Relaxed crystal structures

Cu6TiMoSe8 (P-42m), relaxed in r2SCAN:
{"group": "P-42m", "cell": {"a": 5.605, "c": 11.167}, "sites": [["Cu", "2e", 0.5, 0, 0], ["Cu", "2f", 0.5, 0, 0.5], ["Cu", "2g", 0, 0, 0.2494], ["Ti", "1a", 0, 0, 0], ["Mo", "1c", 0, 0, 0.5], ["Se", "4n", 0.2461, 0.2461, 0.3748], ["Se", "4n", 0.2499, 0.2499, 0.8746]]}

Cu24Ti4OsMo3Se32 (I-42m), relaxed in r2SCAN:
{"group": "I-42m", "cell": {"a": 11.225, "c": 22.329}, "sites": [["Cu", "4e", 0, 0, 0.1263], ["Cu", "4e", 0, 0, 0.3749], ["Cu", "8f", 0.252, 0, 0], ["Cu", "8g", 0.25, 0, 0.5], ["Cu", "8h", 0, 0.5, 0.1252], ["Cu", "16j", 0.0001, 0.2501, 0.2502], ["Ti", "4d", 0, 0.5, 0.25], ["Ti", "4e", 0, 0, 0.2502], ["Os", "2a", 0, 0, 0], ["Mo", "2b", 0, 0, 0.5], ["Mo", "4c", 0, 0.5, 0], ["Se", "8i", 0.1222, 0.1222, 0.9379], ["Se", "8i", 0.123, 0.123, 0.4375], ["Se", "8i", 0.125, 0.125, 0.1876], ["Se", "8i", 0.1249, 0.1249, 0.6872], ["Se", "16j", 0.123, 0.377, 0.0625], ["Se", "16j", 0.1245, 0.3749, 0.8127]]}

Cu24PtTi3Mo4Se32 (Cm), relaxed in r2SCAN:
{"group": "Cm", "cell": {"a": 15.854, "b": 15.876, "c": 13.735, "beta": 125.24}, "sites": [["Cu", "2a", 0, 0, 0], ["Cu", "2a", 0.2477, 0, 0.4964], ["Cu", "2a", 0.4966, 0, 0.9923], ["Cu", "2a", 0.7486, 0, 0.5012], ["Cu", "4b", 0.0003, 0.3727, 0.2472], ["Cu", "4b", 0.2479, 0.1252, 0.7456], ["Cu", "4b", 0.2481, 0.3733, 0.2459], ["Cu", "4b", 0.249, 0.1244, 0.2476], ["Cu", "4b", 0.2487, 0.2496, 0.9974], ["Cu", "4b", 0.2495, 0.3755, 0.7494], ["Cu", "4b", 0.4977, 0.1251, 0.7458], ["Cu", "4b", 0.4989, 0.2497, 0.4974], ["Cu", "4b", 0.4991, 0.3753, 0.2479], ["Cu", "4b", 0.4998, 0.3754, 0.7495], ["Pt", "2a", 0.5891, 0, 0.2216], ["Ti", "2a", 0.124, 0, 0.2483], ["Ti", "4b", 0.3741, 0.2494, 0.2472], ["Mo", "2a", 0.3729, 0, 0.7455], ["Mo", "2a", 0.8755, 0, 0.7513], ["Mo", "4b", 0.1234, 0.25, 0.7474], ["Se", "2a", 0.0605, 0, 0.3727], ["Se", "2a", 0.0608, 0, 0.8746], ["Se", "2a", 0.3114, 0, 0.3729], ["Se", "2a", 0.3106, 0, 0.8688], ["Se", "2a", 0.5586, 0, 0.8694], ["Se", "2a", 0.5614, 0, 0.3783], ["Se", "2a", 0.7828, 0, 0.3542], ["Se", "2a", 0.8137, 0, 0.8746], ["Se", "4b", 0.0608, 0.1269, 0.6226], ["Se", "4b", 0.061, 0.3685, 0.1148], ["Se", "4b", 0.0617, 0.125, 0.1233], ["Se", "4b", 0.0618, 0.25, 0.3729], ["Se", "4b", 0.0619, 0.3734, 0.6228], ["Se", "4b", 0.0626, 0.2507, 0.8724], ["Se", "4b", 0.3091, 0.2495, 0.8717], ["Se", "4b", 0.3107, 0.1232, 0.6214], ["Se", "4b", 0.3114, 0.1252, 0.1223], ["Se", "4b", 0.3119, 0.2496, 0.3724], ["Se", "4b", 0.3115, 0.3742, 0.1222], ["Se", "4b", 0.3125, 0.3776, 0.6252]]}

Cu6TiMoSe8 (P-42m), relaxed in r2SCANh:
{"group": "P-42m", "cell": {"a": 5.617, "c": 11.162}, "sites": [["Cu", "2e", 0.5, 0, 0], ["Cu", "2f", 0.5, 0, 0.5], ["Cu", "2g", 0, 0, 0.2497], ["Ti", "1a", 0, 0, 0], ["Mo", "1c", 0, 0, 0.5], ["Se", "4n", 0.2442, 0.2442, 0.3755], ["Se", "4n", 0.2486, 0.2486, 0.875]]}

Cu24Ti4Mo3ReSe32 (I-42m), relaxed in r2SCAN:
{"group": "I-42m", "cell": {"a": 11.232, "c": 22.315}, "sites": [["Cu", "4e", 0, 0, 0.1253], ["Cu", "4e", 0, 0, 0.3753], ["Cu", "8f", 0.25, 0, 0], ["Cu", "8g", 0.2523, 0, 0.5], ["Cu", "8h", 0, 0.5, 0.1252], ["Cu", "16j", 0.0002, 0.2499, 0.2502], ["Ti", "4d", 0, 0.5, 0.25], ["Ti", "4e", 0, 0, 0.2503], ["Mo", "2a", 0, 0, 0], ["Mo", "4c", 0, 0.5, 0], ["Re", "2b", 0, 0, 0.5], ["Se", "8i", 0.123, 0.123, 0.0625], ["Se", "8i", 0.1227, 0.1227, 0.562], ["Se", "8i", 0.1247, 0.1247, 0.313], ["Se", "8i", 0.1246, 0.1246, 0.8125], ["Se", "16j", 0.123, 0.377, 0.4375], ["Se", "16j", 0.1246, 0.3753, 0.1873]]}

Cu24PdTi4Mo3Se32 (I-42m), relaxed in r2SCAN:
{"group": "I-42m", "cell": {"a": 11.213, "c": 22.349}, "sites": [["Cu", "4e", 0, 0, 0.1254], ["Cu", "4e", 0, 0, 0.3752], ["Cu", "8f", 0.2499, 0, 0], ["Cu", "8g", 0.2503, 0, 0.5], ["Cu", "8h", 0, 0.5, 0.125], ["Cu", "16j", 0.0003, 0.2502, 0.2502], ["Pd", "2a", 0, 0, 0], ["Ti", "4d", 0, 0.5, 0.25], ["Ti", "4e", 0, 0, 0.2503], ["Mo", "2b", 0, 0, 0.5], ["Mo", "4c", 0, 0.5, 0], ["Se", "8i", 0.1234, 0.1234, 0.4378], ["Se", "8i", 0.1245, 0.1245, 0.1877], ["Se", "8i", 0.1248, 0.1248, 0.687], ["Se", "8i", 0.1255, 0.1255, 0.9365], ["Se", "16j", 0.1226, 0.3762, 0.0621], ["Se", "16j", 0.1242, 0.3746, 0.8129]]}

AgCu24Ti3Mo4Se32 (I-42m), relaxed in r2SCAN:
{"group": "I-42m", "cell": {"a": 11.134, "c": 22.434}, "sites": [["Ag", "2a", 0, 0, 0], ["Cu", "4e", 0, 0, 0.1216], ["Cu", "4e", 0, 0, 0.3758], ["Cu", "8f", 0.2406, 0, 0], ["Cu", "8g", 0.2503, 0, 0.5], ["Cu", "8h", 0, 0.5, 0.1248], ["Cu", "16j", 0.0004, 0.2497, 0.2503], ["Ti", "2b", 0, 0, 0.5], ["Ti", "4c", 0, 0.5, 0], ["Mo", "4d", 0, 0.5, 0.25], ["Mo", "4e", 0, 0, 0.2511], ["Se", "8i", 0.1217, 0.1217, 0.187], ["Se", "8i", 0.124, 0.124, 0.6868], ["Se", "8i", 0.1258, 0.1258, 0.4374], ["Se", "8i", 0.1351, 0.1351, 0.9312], ["Se", "16j", 0.1233, 0.3758, 0.8128], ["Se", "16j", 0.1245, 0.3732, 0.0624]]}
